Relaxed structures: amorphous SiO2/HfO2 with an oxide layer of 75% Sm and 25% Bi

Each slab has the added oxide between SiO2 below and HfO2 above. Learned potentials melted, quenched and relaxed it. DFT then relaxed only its middle, for up to 12 steps.

A slab (Bi2Hf24O108Si24Sm6), relaxed in r2SCAN:
164
Lattice="10.5 0 0 0 10.5 0 0 0 30" pbc="T T F"
O 6.974 1.133 5.485
O 1.548 0.157 5.709
O 4.211 0.313 5.666
O 9.504 0.503 5.675
O 8.792 3.213 5.675
Si 8.408 1.641 6.074
O 10.424 8.464 6.203
Si 5.689 0.572 6.335
O 9.564 5.928 6.323
Si 2.854 0.858 6.381
Si 0.152 10.073 6.368
O 3.076 2.492 6.456
Si 8.686 4.574 6.62
O 7.142 5.053 6.602
O 6.045 9.573 6.83
Si 9.586 7.378 7.1
O 4.683 4.481 7.218
O 8.088 7.968 7.199
O 5.433 1.809 7.372
Si 4.251 2.934 7.518
O 8.391 1.663 7.708
Si 5.97 5.375 7.665
O 5.741 6.997 7.744
Si 6.633 8.383 7.743
O 2.651 0.529 7.991
O 0.504 2.255 8.046
O 0.215 10.229 8.004
O 9.149 4.119 8.114
Si 9.465 2.589 8.51
Si 1.196 0.878 8.625
O 10.138 7.206 8.633
O 3.826 2.789 9.057
O 6.43 4.784 9.101
O 6.766 9.087 9.185
O 1.984 6.693 9.892
Si 0.397 7.173 10.041
O 9.253 2.366 10.073
O 1.358 0.958 10.2
O 4.71 6.049 10.518
Si 5.921 4.907 10.608
Si 3.695 3.091 10.68
O 2.667 4.362 10.739
Si 3.105 5.923 10.78
O 10.018 5.986 10.83
O 7.814 7.453 10.792
Si 6.943 8.809 10.771
O 0.367 8.523 10.893
O 5.185 3.574 11.143
O 7.278 5.094 11.461
Si 8.491 6.197 11.517
O 7.827 9.922 11.509
O 5.567 8.772 11.637
Si 9.425 2.279 11.659
Bi 1.477 10.164 11.801
O 3.224 2.121 11.926
O 10 0.694 12.093
O 10.23 3.408 12.348
O 2.856 6.361 12.312
O 7.978 1.899 12.353
Si 8.421 0.34 12.665
Sm 0.648 5.258 13.02
O 8.947 6.283 13.025
Si 5.408 8.935 13.287
Si 2.754 2.272 13.564
O 3.83 8.511 13.581
O 1.754 1.001 13.794
Si 3.124 7.07 13.783
O 5.442 10.484 13.754
O 2.155 3.73 13.95
O 1.541 7.32 14.06
O 6.397 7.981 14.066
O 8.473 10.484 14.188
O 4.049 2.294 14.636
O 3.773 6.098 14.833
Bi 6.042 1.526 15.039
Sm 8.076 6.875 14.992
O 10.452 5.822 15.066
O 9.84 8.276 15.326
Sm 10.471 10.493 15.459
Si 0.731 7.395 15.554
O 7.694 4.51 15.739
O 1.572 8.842 15.957
Sm 3.411 4.273 16.056
Sm 3.293 9.843 16.712
O 1.738 0.851 16.78
Sm 9.981 4.529 16.767
O 5.255 0.629 16.867
O 9.18 1.127 16.94
O 5.566 3.332 16.937
O 1.401 6.565 16.876
O 1.545 3.521 16.978
Si 6.642 4.569 16.951
O 5.688 5.916 17.012
O 8.777 6.536 17.1
Hf 1.666 1.999 18.354
O 7.497 4.675 18.375
O 3.612 8.214 18.508
Hf 5.116 1.64 18.643
O 3.534 2.941 18.601
O 3.348 5.596 18.592
O 10.289 2.989 18.701
Hf 8.959 1.457 18.809
O 10.489 5.523 18.809
Hf 5.087 6.679 18.76
O 6.904 7.731 18.837
O 10.389 8.046 18.795
O 3.207 0.421 18.941
O 7.038 2.17 18.942
Hf 1.627 6.773 18.854
Hf 8.738 6.67 18.992
O 0.374 0.542 19.369
O 8.47 10.275 19.801
O 5.483 10.44 19.86
O 5.382 5.236 20.112
Hf 7.059 3.852 20.233
Hf 3.45 4.202 20.214
Hf 3.626 9.393 20.183
Hf 10.344 9.356 20.232
Hf 10.486 4.186 20.339
Hf 6.928 9.112 20.284
O 8.642 5.233 20.525
O 1.752 5.436 20.511
O 1.789 8.379 20.544
O 1.747 2.856 20.611
O 5.163 2.764 20.674
O 5.107 7.997 20.705
O 8.791 2.695 20.762
O 8.716 8.002 20.774
O 6.977 3.948 22.372
O 3.466 3.951 22.369
O 10.474 3.95 22.372
O 3.47 9.198 22.364
O 6.978 9.198 22.366
O 10.473 9.199 22.365
O 3.468 1.421 22.564
O 6.974 1.421 22.561
O 10.47 1.422 22.567
O 3.472 6.67 22.565
O 6.97 6.669 22.561
O 10.469 6.669 22.565
Hf 5.221 2.535 22.848
Hf 1.72 7.784 22.847
Hf 5.222 7.785 22.849
Hf 8.721 7.787 22.847
Hf 1.72 2.537 22.856
Hf 8.722 2.539 22.854
Hf 3.469 5.199 23.956
Hf 6.97 5.201 23.955
Hf 10.47 5.199 23.958
Hf 3.469 10.446 23.951
Hf 6.973 10.45 23.951
Hf 10.47 10.447 23.952
O 1.722 3.903 24.332
O 5.218 3.904 24.32
O 8.726 3.904 24.331
O 1.723 9.15 24.321
O 5.222 9.153 24.32
O 8.724 9.153 24.322
O 1.719 1.092 24.382
O 5.221 1.094 24.374
O 8.72 1.096 24.381
O 1.719 6.346 24.379
O 5.222 6.346 24.382
O 8.717 6.348 24.379

A slab (Bi2Hf24O108Si24Sm6), relaxed in r2SCAN:
164
Lattice="10.5 0 0 0 10.5 0 0 0 29" pbc="T T F"
O 3.003 5.303 5.014
O 2.218 7.992 5.047
O 0.328 6.162 5.247
O 0.389 10.054 5.284
O 3.007 0.001 5.576
O 3.948 2.685 5.567
Si 1.937 6.441 5.552
O 8.006 0.011 5.705
O 5.602 4.932 5.794
O 9.13 8.247 5.773
Si 1.809 9.397 5.809
Si 4.059 4.326 5.86
O 8.254 5.712 6.011
Si 9.542 6.713 6.125
Si 9.46 9.825 6.068
Si 3.913 1.186 6.286
O 5.473 0.71 6.442
Si 6.841 5.403 6.791
Si 6.946 0.243 6.948
O 2.064 6.485 7.177
O 3.537 4.511 7.34
O 1.465 8.93 7.372
O 6.519 6.773 7.614
O 9.767 10.467 7.558
O 3.166 1.264 7.732
O 10.076 6.903 7.651
O 7.048 4.171 7.846
O 6.835 9.361 7.818
O 7.665 1.368 7.899
Si 1.074 7.456 8.012
Si 9.141 1.09 8.574
Si 6.793 7.977 8.673
O 10.055 2.446 8.81
Si 4.044 4.457 8.973
Si 3.24 1.488 9.306
O 3.909 2.944 9.52
Si 6.946 4.04 9.457
O 5.509 4.859 9.577
O 1.152 7.111 9.605
O 8.061 7.809 9.586
O 5.458 8.318 9.649
O 0.928 4.362 9.704
O 3.989 0.205 9.927
O 1.752 1.673 9.872
O 3.193 5.513 9.911
Si 0.586 2.79 10.001
O 8.782 0.666 10.097
O 6.742 2.54 10.068
O 8.232 4.643 10.15
Si 1.642 5.686 10.287
Si 5.083 9.657 10.539
O 6.415 0.021 10.793
Si 7.421 1.259 10.789
Sm 8.884 6.506 11.011
O 0.125 2.678 11.537
O 1.186 5.817 11.844
O 4.556 9.122 11.955
O 7.755 1.701 12.313
O 7.09 6.036 12.332
O 10.084 7.678 12.665
Sm 4.87 7.047 12.755
O 2.399 7.901 12.812
O 2.075 1.21 12.88
Si 0.696 2.003 12.921
Si 1.062 7.051 12.993
O 10.043 0.977 13.435
Si 8.461 0.998 13.604
O 8.106 9.884 13.618
Bi 7.196 4.523 13.744
Sm 3.156 9.963 13.741
O 4.965 4.898 13.863
O 0.645 3.263 13.976
O 6.618 7.953 13.982
O 5.507 0.095 14.151
Si 6.68 9.507 14.332
O 0.827 6.642 14.568
O 4.21 7.771 14.813
Sm 9.189 7.754 14.78
O 7.809 1.631 14.917
O 2.951 3.36 15.077
Si 4.343 4.137 15.183
O 7.772 5.871 15.284
Si 1.363 3.068 15.426
O 1.779 9.39 15.47
O 5.518 3.111 15.603
O 1.109 1.566 15.922
Hf 6.017 1.202 15.962
O 6.951 9.517 15.969
Sm 2.477 7.347 16.107
Sm 5.991 7.2 16.241
O 4.199 5.303 16.315
O 0.851 4.148 16.517
O 9.641 9.115 16.497
O 4.468 0.24 16.7
Hf 0.814 10.377 16.943
O 6.996 1.2 17.68
Bi 7.601 4.257 17.768
O 4.477 7.82 17.818
O 9.651 0.791 17.945
Hf 8.105 9.773 17.922
O 2.364 6.062 18.074
O 7.464 7.809 18.095
O 2.278 0.718 18.181
O 9.403 5.522 18.207
O 6.093 5.734 18.165
O 2.001 8.733 18.164
Hf 0.815 4.75 18.4
Hf 4.224 4.863 18.365
Hf 3.912 9.885 18.411
O 5.332 3.217 18.573
O 2.671 3.681 18.864
O 6.006 9.728 18.968
O 9.387 8.971 19.281
Hf 6.114 1.614 19.522
O 7.833 3.107 19.518
O 0.353 3.167 19.485
Hf 5.829 7.613 19.529
Hf 9.182 7.1 19.592
Hf 9.425 1.743 19.694
Hf 2.201 1.935 19.71
Hf 2.505 7.402 19.653
O 4.125 0.985 19.991
O 4.155 6.064 20.045
O 0.655 6.289 20.038
O 3.984 8.658 20.136
O 7.777 0.622 20.197
O 7.477 6.383 20.247
O 0.64 0.757 20.274
O 2.374 2.009 21.819
O 5.871 2.01 21.815
O 9.373 2.011 21.816
O 2.375 7.257 21.802
O 5.878 7.26 21.801
O 9.381 7.257 21.8
O 2.378 4.728 22.002
O 5.876 4.731 21.994
O 9.377 4.73 22
O 2.376 9.982 22.006
O 5.875 9.984 22.01
O 9.378 9.984 22.004
Hf 0.626 0.598 22.298
Hf 4.125 0.599 22.302
Hf 7.627 0.599 22.299
Hf 0.628 5.845 22.282
Hf 4.127 5.846 22.281
Hf 7.627 5.848 22.28
Hf 2.377 3.263 23.4
Hf 5.876 3.266 23.395
Hf 9.375 3.264 23.398
Hf 2.376 8.506 23.39
Hf 5.877 8.508 23.392
Hf 9.378 8.507 23.388
O 0.622 1.964 23.773
O 4.128 1.967 23.776
O 7.624 1.969 23.771
O 0.627 4.407 23.816
O 4.128 4.412 23.816
O 7.623 4.413 23.814
O 0.626 7.209 23.758
O 4.13 7.214 23.753
O 7.629 7.215 23.753
O 0.626 9.651 23.82
O 4.123 9.655 23.825
O 7.629 9.655 23.82

A slab (Bi2Hf24O108Si24Sm6), relaxed in r2SCAN:
164
Lattice="10.5 0 0 0 10.5 0 0 0 29" pbc="T T F"
O 5.545 3.432 5.138
O 0.218 3.483 5.133
O 7.656 1.917 5.207
O 2.867 2.865 5.172
O 0.972 0.906 5.27
O 0.403 8.743 5.327
O 8.999 10.304 5.327
O 10.279 6.094 5.444
O 8.203 4.44 5.543
Si 1.363 2.436 5.66
Si 7.058 3.302 5.755
Si 0.024 10.211 5.848
Si 9.795 4.607 5.894
O 2.228 7.192 5.856
Si 4.264 2.882 6.018
Si 7.805 0.562 6.072
Si 0.621 7.326 6.067
O 6.435 10.212 6.068
O 4.045 9.175 6.317
O 4.459 1.349 6.546
Si 5.028 10.358 6.85
Si 3.308 7.849 6.865
O 4.31 6.599 7.155
O 1.403 2.57 7.282
O 6.815 3.069 7.326
O 4.238 3.925 7.275
O 10.083 4.404 7.505
O 0.079 10.281 7.486
O 8.265 0.832 7.617
O 2.075 5.135 7.687
O 0.199 7.421 7.652
Si 3.682 5.298 7.909
Si 1.043 3.939 8.082
O 2.537 8.238 8.254
O 5.268 10.115 8.429
Si 9.358 0.05 8.538
Si 1.049 8.317 8.81
Si 6.691 3.257 8.884
O 8.929 9.032 8.948
O 6.335 4.814 9.123
O 8.155 2.965 9.535
O 3.819 5.654 9.485
O 1.297 9.826 9.531
O 5.612 2.377 9.688
O 0.912 3.658 9.657
O 7.826 6.746 9.727
O 9.773 0.739 9.949
Si 5.301 9.561 9.972
O 0.689 7.467 10.142
Si 8.128 8.265 10.13
O 4.324 8.277 10.228
Si 6.875 5.631 10.398
O 6.795 9.085 10.363
Si 0.661 0.229 10.717
Si 4.181 6.708 10.666
O 5.049 0.259 11.008
Si 8.194 3.123 11.142
Si 5.513 1.814 11.245
Si 0.759 3.178 11.194
O 5.659 6.296 11.228
O 1.32 1.619 11.262
O 7.673 4.653 11.419
O 9.018 8.153 11.491
Si 0.143 8.026 11.559
O 9.7 3.045 11.716
O 7.155 2.02 11.78
O 3.061 6.514 11.803
O 0.557 9.584 11.904
O 1.441 4.335 12.114
O 4.491 2.497 12.211
O 0.593 6.905 12.622
Si 1.885 5.834 12.692
Bi 7.883 6.666 13.998
O 2.262 5.743 14.229
O 6.278 3.523 14.255
O 7.635 8.69 14.283
O 5.955 0.734 14.443
O 10.139 0.844 14.44
Sm 7.935 1.784 14.505
Sm 4.375 2.176 14.47
Sm 9.609 9.265 15.193
O 9.432 6.901 15.444
O 6.485 6.364 15.489
Bi 0.789 5.025 15.691
O 2.157 3.326 15.808
O 3.097 0.262 15.851
Sm 6.026 9.583 15.9
Sm 1.171 1.378 15.971
O 8.212 3.43 16.046
Hf 6.355 4.407 15.988
O 8.127 0.119 16.094
O 4.823 3.21 16.491
O 2.068 5.51 17.358
O 9.967 9.005 17.544
O 5.253 0.667 17.566
O 9.987 5.001 17.732
O 4.666 8.544 17.671
O 2.133 8.655 17.708
O 7.291 8.847 17.736
O 10.191 1.712 17.766
Hf 3.303 3.694 17.766
O 7.284 4.991 17.782
O 4.606 5.413 17.795
Sm 8.534 6.928 17.77
Hf 3.387 10.368 17.931
O 7.547 1.721 18.038
O 2.514 1.761 17.974
Hf 8.58 3.409 18.195
Hf 3.317 7.044 18.183
Hf 8.518 10.477 18.197
Hf 5.942 1.594 19.3
O 1.859 3.687 19.333
Hf 0.691 8.762 19.258
Hf 0.913 1.786 19.396
Hf 5.945 5.163 19.373
Hf 0.652 5.293 19.371
Hf 5.953 8.692 19.353
O 4.533 3.331 19.49
O 6.973 6.922 19.477
O 1.829 10.442 19.455
O 1.838 6.948 19.566
O 7.083 3.464 19.68
O 9.817 7.006 19.677
O 7.099 10.392 19.712
O 9.862 3.432 19.817
O 4.478 7.014 19.828
O 4.494 10.394 19.798
O 9.828 10.425 19.786
O 0.412 1.694 21.443
O 5.661 1.694 21.441
O 0.414 5.195 21.444
O 5.664 5.196 21.443
O 0.413 8.694 21.442
O 5.663 8.694 21.443
O 3.134 1.692 21.637
O 8.385 1.692 21.636
O 3.134 5.191 21.638
O 8.385 5.191 21.638
O 3.135 8.69 21.638
O 8.385 8.691 21.638
Hf 4.248 3.441 21.926
Hf 9.5 3.441 21.926
Hf 4.25 6.941 21.927
Hf 9.499 6.942 21.926
Hf 4.248 10.441 21.925
Hf 9.498 10.441 21.925
Hf 1.663 1.69 23.026
Hf 6.912 1.69 23.026
Hf 1.663 5.19 23.029
Hf 6.913 5.19 23.028
Hf 1.663 8.688 23.028
Hf 6.913 8.689 23.026
O 0.366 3.444 23.4
O 5.617 3.444 23.398
O 0.366 6.945 23.402
O 5.616 6.944 23.402
O 8.057 6.939 23.45
O 0.367 10.444 23.399
O 2.808 10.44 23.448
O 5.616 10.445 23.399
O 8.058 10.439 23.449
O 2.809 3.44 23.452
O 8.059 3.44 23.451
O 2.808 6.938 23.451

A slab (Bi2Hf24O108Si24Sm6), relaxed in r2SCAN:
164
Lattice="10.5 0 0 0 10.5 0 0 0 29" pbc="T T F"
O 1.528 5.65 5.043
O 10.086 7.745 5.143
O 2.357 2.89 5.245
O 7.409 8.107 5.231
O 4.692 8.739 5.184
O 2.846 0.21 5.292
O 0.362 1.265 5.319
O 3.949 4.829 5.668
Si 0.961 7.053 5.725
O 2.122 8.178 5.663
O 8.904 10.155 5.712
Si 1.901 1.433 5.806
Si 2.369 4.428 5.798
O 8.444 2.309 5.944
Si 8.849 8.543 5.864
Si 3.306 9.261 5.891
O 6.804 4.389 5.957
Si 5.981 8.136 5.995
Si 9.491 1.085 6.164
Si 5.364 5.053 6.438
O 5.612 6.641 6.478
Si 8.04 3.655 6.767
O 9.398 4.539 7.019
O 0.579 6.617 7.242
O 1.598 4.3 7.254
O 6.166 9.104 7.302
O 1.927 1.31 7.439
O 8.875 8.168 7.438
O 3.611 9.394 7.49
O 9.86 1.13 7.751
Si 0.256 5.11 7.757
O 5.057 4.369 7.869
O 7.438 3.297 8.245
Si 4.966 9.235 8.381
Si 0.757 1.27 8.556
Si 6.109 3.987 9.032
Si 8.763 8.383 9.026
O 4.786 7.877 9.223
O 0.033 5.204 9.347
O 0.887 10.386 9.344
O 8.194 9.813 9.413
O 5.217 10.479 9.362
O 7.726 7.268 9.544
O 0.82 2.425 9.668
O 10.203 8.095 9.674
Sm 7.791 1.292 9.846
O 5.659 2.747 9.97
O 6.502 5.132 10.022
O 2.305 8.354 9.961
Si 0.874 9.051 10.275
Si 3.725 7.798 10.462
Si 7.397 6.274 10.751
Si 4.789 10.47 10.949
Si 10.369 5.457 10.982
O 3.656 6.367 11.094
O 3.833 1.283 11.197
O 9.248 2.026 11.175
Si 0.28 2.492 11.251
O 8.761 5.594 11.287
Si 5.161 2.21 11.449
O 4.316 9.048 11.448
O 6.126 0.802 11.557
O 0.44 4.062 11.646
O 0.69 6.557 11.796
O 0.613 9.401 11.796
O 6.512 6.961 11.892
O 1.169 1.69 12.327
O 5.327 3.197 12.638
Sm 2.576 5.963 12.935
Si 5.97 7.417 13.367
O 4.361 7.361 13.623
O 6.724 8.855 13.665
Sm 0.121 8.776 13.793
Si 1.473 1.575 13.941
O 3.076 1.755 14.152
O 3.882 4.631 14.32
O 6.476 6.325 14.465
O 1.038 0.124 14.614
Bi 4.756 2.806 14.685
O 1.392 7.05 14.705
O 0.556 2.607 14.772
O 8.808 7.905 15.018
Si 7.657 9.117 15.012
O 8.606 10.427 14.97
Bi 4.551 6.087 15.754
Sm 9.972 1.345 16.182
Sm 7.931 6.124 16.178
O 6.63 8.942 16.254
O 6.079 4.578 16.383
O 9.836 4.981 16.37
Hf 0.954 6.09 16.412
O 2.544 4.971 16.54
O 0.767 7.752 17.723
O 8.51 2.418 17.759
O 0.617 0.025 17.924
O 4.649 0.075 18.036
O 0.92 2.725 17.991
O 4.365 2.806 18.027
O 8.229 7.659 17.98
O 4.567 7.94 17.953
Sm 2.727 9.287 18.082
Hf 6.201 9.217 18.239
O 8.068 10.296 18.179
O 7.905 5.034 18.292
O 4.41 5.316 18.303
Hf 6.019 4.068 18.375
O 0.911 5.231 18.39
Hf 9.724 3.93 18.485
Hf 2.692 4.005 18.458
Hf 9.68 9.086 18.524
Hf 8.036 1.308 19.579
Hf 0.965 1.365 19.626
Hf 4.501 1.361 19.581
O 6.347 2.48 19.605
Hf 7.967 6.546 19.709
Hf 4.48 6.753 19.686
O 2.66 7.775 19.745
Hf 0.994 6.659 19.773
O 6.302 7.798 19.775
O 2.682 2.505 19.869
O 2.68 0.027 19.979
O 9.735 2.515 19.981
O 9.773 7.782 20.023
O 6.236 0.005 20.068
O 9.665 5.235 20.146
O 6.183 5.273 20.12
O 9.76 10.449 20.116
O 2.702 5.25 20.15
O 4.467 1.149 21.784
O 0.966 1.15 21.782
O 7.969 1.151 21.783
O 0.969 6.398 21.781
O 4.468 6.399 21.779
O 7.967 6.401 21.781
O 0.972 3.873 21.977
O 4.47 3.872 21.978
O 7.97 3.874 21.977
O 0.974 9.124 21.979
O 4.47 9.122 21.979
O 7.97 9.124 21.978
Hf 2.721 4.987 22.265
Hf 6.22 4.988 22.265
Hf 9.721 4.987 22.264
Hf 2.723 10.237 22.269
Hf 6.22 10.238 22.268
Hf 9.722 10.237 22.266
Hf 0.97 2.401 23.366
Hf 4.47 2.402 23.368
Hf 7.971 2.402 23.366
Hf 4.47 7.65 23.366
Hf 0.971 7.651 23.366
Hf 7.969 7.652 23.365
O 2.718 1.109 23.738
O 6.22 1.109 23.738
O 9.72 1.105 23.738
O 2.722 6.358 23.735
O 6.218 6.358 23.736
O 9.719 6.356 23.736
O 6.221 3.549 23.792
O 9.72 3.547 23.789
O 2.721 3.55 23.795
O 2.721 8.799 23.797
O 6.22 8.799 23.794
O 9.721 8.796 23.789

A slab (Bi2Hf24O108Si24Sm6), relaxed in r2SCAN:
164
Lattice="10.5 0 0 0 10.5 0 0 0 29" pbc="T T F"
O 2.196 9.582 5.023
O 3.457 1.497 5.162
O 4.907 9.695 5.181
O 2.229 6.995 5.308
O 3.56 4.339 5.405
O 10.252 8.343 5.538
Si 3.481 10.419 5.593
Si 1.383 8.343 5.741
O 7.583 8.795 5.793
Si 3.714 2.834 6.092
Si 2.72 5.62 6.071
O 10.402 2.577 6.303
Si 6.082 9.27 6.258
O 9.355 0.16 6.378
O 1.267 4.969 6.392
Si 9.071 9.065 6.449
O 5.261 2.635 6.612
O 6.335 0.138 7.073
Si 0.986 3.529 7.066
O 5.471 8.047 7.121
Si 9.438 1.567 7.159
O 2.467 2.821 7.189
O 3.37 10.364 7.233
O 7.912 2.169 7.311
O 3.667 6.087 7.318
O 1.453 8.596 7.347
Si 6.341 1.71 7.428
O 9.073 8.654 8.037
Si 4.519 7.212 8.13
Si 2.511 9.425 8.251
O 0.241 3.894 8.44
O 10.253 1.353 8.552
O 9.43 6.233 8.778
O 3.45 8.221 8.841
O 6.043 1.93 9.015
O 5.466 6.378 9.104
Si 9.06 7.666 9.349
O 1.791 10.366 9.343
Si 10.216 4.984 9.505
Si 0.785 1.098 9.816
O 1.732 2.419 10.135
O 1.069 5.774 10.086
O 7.611 7.493 10.166
Si 6.728 2.128 10.423
Si 6.113 6.888 10.489
O 10.246 8.017 10.456
O 9.26 4.312 10.587
Si 1.026 7.105 11.011
O 7.744 1.208 11.107
O 5.177 8.036 11.071
O 2.381 7.961 11.168
O 0.136 0.728 11.266
O 5.7 2.926 11.316
O 3.498 4.172 11.281
O 5.958 5.533 11.443
Si 2.257 3.107 11.518
Si 4.981 4.303 11.976
Si 3.822 8.259 11.978
O 3.829 9.861 12.183
O 1.065 3.897 12.286
O 2.716 1.893 12.5
Bi 8.486 5.565 12.478
O 0.71 6.579 12.529
Bi 1.506 0.02 12.9
Sm 4.846 1.155 13.004
O 7.817 3.721 13.113
Sm 8.799 1.706 13.261
Si 0.921 5.105 13.344
O 3.89 7.343 13.261
O 4.92 4.007 13.529
O 7.537 7.204 13.726
O 6.765 1.225 14.006
O 9.964 5.151 14.068
O 0.347 1.264 14.239
O 2.012 5.305 14.457
O 4.218 0.228 14.932
O 0.721 9.407 14.997
O 8.833 10.401 15.11
Sm 6.805 3.56 15.162
Sm 3.957 6.244 15.16
Si 7.143 7.06 15.282
Sm 0.269 7.161 15.322
Si 10.383 0.221 15.488
O 6.332 5.667 15.479
O 8.702 2.568 15.759
Sm 6.749 10.274 15.822
O 5.949 8.063 15.866
O 2.457 2.008 16.046
Si 3.882 1.305 16.065
O 5.18 2.314 16.087
O 2.273 7.406 16.113
O 8.581 7.354 16.068
O 0.046 0.854 17.018
O 4.111 0.768 17.605
O 0.159 6.268 17.638
O 7.145 1.067 17.682
Hf 8.935 2.363 17.7
O 3.994 6.188 17.662
O 0.225 3.47 17.804
O 7.15 3.616 17.773
O 0.26 8.728 17.836
O 7.279 8.959 17.893
Hf 1.911 2.415 17.957
O 3.719 3.408 18.04
O 7.236 6.388 17.984
O 3.799 8.713 17.975
Hf 2.065 7.54 18.063
Hf 5.531 2.337 18.246
Hf 5.546 7.529 18.204
Hf 8.97 7.498 18.171
O 1.94 0.815 19.149
O 9.123 0.87 19.249
Hf 0.223 4.917 19.309
Hf 0.236 10.127 19.273
Hf 3.775 4.966 19.357
Hf 7.277 4.955 19.393
Hf 3.779 10.14 19.353
Hf 7.312 10.289 19.376
O 2.025 6.063 19.451
O 5.508 0.886 19.669
O 8.964 3.597 19.696
O 5.467 6.133 19.708
O 9.06 6.118 19.658
O 1.919 3.574 19.794
O 5.554 3.623 19.837
O 2.007 8.871 19.802
O 5.541 8.86 19.809
O 9.01 8.865 19.804
O 3.755 4.749 21.478
O 0.256 4.75 21.477
O 7.257 4.751 21.477
O 0.255 9.998 21.459
O 3.752 9.997 21.458
O 7.254 9.998 21.46
O 0.257 2.227 21.668
O 3.76 2.224 21.667
O 7.259 2.227 21.669
O 0.256 7.472 21.66
O 3.757 7.472 21.661
O 7.256 7.472 21.66
Hf 2.006 8.589 21.943
Hf 5.507 8.589 21.943
Hf 9.007 8.588 21.943
Hf 2.008 3.341 21.963
Hf 5.508 3.341 21.964
Hf 9.007 3.342 21.963
Hf 0.257 0.752 23.046
Hf 3.758 0.75 23.046
Hf 7.258 0.752 23.048
Hf 0.256 6.008 23.056
Hf 3.756 6.009 23.057
Hf 7.256 6.009 23.058
O 2.004 4.716 23.432
O 5.506 4.717 23.432
O 9.005 4.716 23.432
O 2.008 9.964 23.412
O 5.505 9.963 23.41
O 9.009 9.961 23.411
O 2.008 1.902 23.483
O 5.51 1.901 23.485
O 9.008 1.901 23.485
O 2.005 7.158 23.477
O 5.506 7.159 23.479
O 9.006 7.158 23.478

A slab (Bi2Hf24O108Si24Sm6), relaxed in r2SCAN:
164
Lattice="10.5 0 0 0 10.5 0 0 0 30" pbc="T T F"
O 2.8 1.732 5.465
O 3.78 4.45 5.558
O 2.109 9.531 5.698
O 5.702 6.305 5.813
O 2.849 6.98 5.89
Si 3.501 2.99 6.247
Si 4.111 5.93 6.209
O 8.087 7.658 6.284
Si 2.239 0.499 6.396
Si 1.842 8.138 6.539
O 0.204 7.961 6.596
O 4.866 2.257 6.738
O 8.111 5.045 6.686
Si 7.133 6.383 6.686
O 0.777 1.049 6.823
O 9.102 10.183 6.801
O 8.94 2.442 7.111
Si 9.228 8.556 7.053
Si 9.775 1.052 7.41
O 2.535 3.349 7.512
O 3.264 0.193 7.677
Si 8.142 3.76 7.711
O 4.159 5.885 7.833
O 6.579 3.515 7.989
O 2.259 8.384 8.108
Si 5.511 2.351 8.212
O 6.653 6.576 8.228
O 4.837 8.443 8.242
O 8.918 8.432 8.644
Si 3.508 9.333 8.571
Si 5.133 6.892 8.676
O 6.283 1.079 8.858
O 9.939 0.973 9.03
Si 2.794 3.078 9.081
O 8.663 4.085 9.222
O 4.367 2.756 9.281
O 1.853 1.86 9.537
O 2.406 4.412 9.911
Si 0.502 1.317 10.202
Si 8.47 8.63 10.167
O 3.574 9.723 10.153
O 5.025 6.736 10.272
Si 6.818 0.819 10.365
O 7.901 10.129 10.354
Si 7.871 3.813 10.619
O 6.606 4.802 10.674
O 7.45 7.5 10.73
O 7.417 2.258 10.846
O 0.813 10.469 10.981
Si 6.34 6.339 11.151
O 5.663 0.279 11.338
O 10.416 2.358 11.281
O 9.632 8.454 11.289
Si 2.5 4.439 11.53
Si 4.251 10.008 11.617
O 8.818 4.283 11.843
O 3.035 2.947 11.887
Si 0.313 9.366 12.044
O 0.95 4.614 12.136
Si 10.198 3.577 12.323
O 3.256 5.593 12.268
O 1.515 8.41 12.363
O 4.443 8.632 12.458
O 3.526 0.553 12.633
O 6.476 6.36 12.741
Si 3.334 2.055 13.196
O 10.046 9.973 13.338
Sm 8.271 7.772 13.448
Sm 1.677 6.617 13.523
O 10.068 3.126 13.848
O 9.946 6.409 13.95
Si 4.511 8.242 14.057
O 2.058 2.053 14.205
O 4.342 2.873 14.198
Sm 5.971 4.746 14.489
O 4.39 6.664 14.525
O 5.922 8.849 14.566
O 3.127 8.7 14.831
Sm 0.117 1.095 14.851
O 7.58 6.388 15.226
O 7.619 3.664 15.434
O 1.994 5.276 15.533
Sm 9.516 4.72 15.554
O 8.29 8.858 15.635
Hf 2.786 3.38 15.736
O 1.51 0.237 16.325
O 4.469 4.651 16.259
Si 8.221 7.385 16.33
O 4.735 0.124 16.366
Hf 3.47 6.4 16.437
O 0.881 2.829 16.521
Hf 6.237 9.306 16.567
Hf 3.001 9.555 16.736
O 9.442 6.634 17.021
O 4.715 8.019 17.048
O 2.077 7.743 17.311
O 3.415 2.466 17.398
Bi 5.636 2.051 17.515
O 7.215 7.696 17.569
Hf 1.514 1.581 18.118
O 6.664 0.024 18.241
O 2.986 0.076 18.541
O 3.368 5.858 18.539
O 0.034 0.452 18.679
O 7.281 5.3 18.788
O 0.025 5.462 18.924
Sm 5.54 6.83 19.047
Hf 8.775 6.707 19.116
Hf 1.545 6.907 19.156
O 5.751 2.938 19.43
O 10.282 8.064 19.401
O 1.372 2.981 19.577
O 7.519 7.977 20.042
O 5.035 8.707 19.954
O 8.809 3.054 20.141
Bi 3.501 4.152 20.211
O 2.142 8.384 20.277
Hf 6.847 9.841 20.264
Hf 0.055 9.861 20.299
Hf 7.141 4.085 20.358
Hf 10.441 4.122 20.404
Hf 3.492 9.893 20.404
O 8.717 0.063 20.816
O 5.3 5.386 20.814
O 1.8 5.518 20.806
O 1.718 0.426 20.909
O 5.225 0.492 20.903
O 8.798 5.58 20.877
O 0 4.378 22.505
O 3.501 4.378 22.502
O 7.001 4.376 22.504
O -0.001 9.628 22.502
O 3.501 9.626 22.503
O 7 9.627 22.503
O 0 1.655 22.699
O 3.501 1.653 22.698
O 7.001 1.654 22.7
O 0.002 6.906 22.696
O 3.501 6.904 22.7
O 7.002 6.903 22.7
Hf 1.75 0.542 22.985
Hf 5.251 0.541 22.987
Hf 8.749 0.542 22.987
Hf 1.75 5.792 22.988
Hf 5.251 5.792 22.988
Hf 8.751 5.791 22.987
Hf 0.001 3.127 24.088
Hf 3.501 3.127 24.086
Hf 7.001 3.129 24.088
Hf 0.001 8.376 24.085
Hf 3.501 8.377 24.087
Hf 7.002 8.376 24.087
O 1.75 1.981 24.51
O 5.251 1.981 24.511
O 8.751 1.983 24.512
O 1.754 4.422 24.46
O 5.247 4.422 24.46
O 8.748 4.423 24.462
O 1.75 7.231 24.512
O 5.252 7.231 24.512
O 8.753 7.231 24.512
O 1.749 9.672 24.458
O 5.25 9.671 24.46
O 8.749 9.672 24.46
